Relaxed structures from a DFT study of one Cr atom on free-standing monolayer h-BN with a single B vacancy, at 2% biaxial tension

They can include metastable forms and reference structures, such as a clean host or a free molecule. Learned potentials proposed many of the starting structures, and made any amorphous part.

A slab (B35CrN36, net moment 1 μB), relaxed in r2SCAN+rVV10:
72
Lattice="15.2964 0 0 -7.6482 13.247 0 0 0 14" pbc="T T F"
B -1.277 6.631 6.448
B 1.275 6.631 6.448
N -1.274 8.097 6.444
N 1.271 8.097 6.444
B -2.545 8.827 6.448
B -0.001 8.832 6.443
B 2.543 8.827 6.448
N -0.001 10.301 6.444
B -1.269 11.037 6.448
B 1.267 11.037 6.448
B 5.121 0.001 6.472
B 7.647 0.002 6.456
B 10.172 0.001 6.472
N 5.105 1.474 6.488
N 7.647 1.474 6.466
N 10.189 1.474 6.488
B 3.829 2.212 6.519
B 6.375 2.211 6.475
B 8.919 2.211 6.475
B 11.465 2.212 6.519
N -1.291 3.722 6.49
N 1.288 3.722 6.49
N 3.828 3.685 6.488
N 6.374 3.681 6.476
N 8.919 3.681 6.476
N 11.465 3.685 6.488
B -0.001 4.44 6.477
B 2.56 4.436 6.471
B 5.101 4.417 6.474
B 7.647 4.416 6.475
B 10.192 4.417 6.474
B 12.733 4.436 6.471
N -2.555 5.899 6.453
N -0.001 5.903 6.451
N 2.552 5.899 6.453
N 5.099 5.887 6.466
N 7.647 5.885 6.476
N 10.195 5.887 6.466
B 3.824 6.623 6.456
B 6.373 6.62 6.475
B 8.921 6.62 6.475
B 11.469 6.623 6.456
N -3.818 8.086 6.453
N 3.815 8.086 6.453
N 6.37 8.088 6.488
N 8.923 8.088 6.488
B 5.086 8.811 6.472
B 7.647 8.824 6.52
B 10.208 8.811 6.472
N -5.071 10.269 6.491
N -2.538 10.296 6.452
N 2.535 10.296 6.452
N 5.068 10.269 6.491
B -3.805 11.028 6.478
B 3.802 11.028 6.478
N -3.781 12.503 6.491
N -1.264 12.509 6.453
N 1.262 12.509 6.453
N 3.778 12.503 6.491
N 2.557 1.477 6.593
N 12.737 1.477 6.593
B -1.293 2.265 6.604
B 1.291 2.265 6.604
N 7.647 10.293 6.595
B -6.334 10.996 6.606
B 6.331 10.996 6.607
B -5.042 13.234 6.605
B 5.039 13.234 6.606
N -0.001 1.645 6.766
N -6.225 12.425 6.769
N 6.222 12.425 6.77
Cr -0.001 0.001 7.557
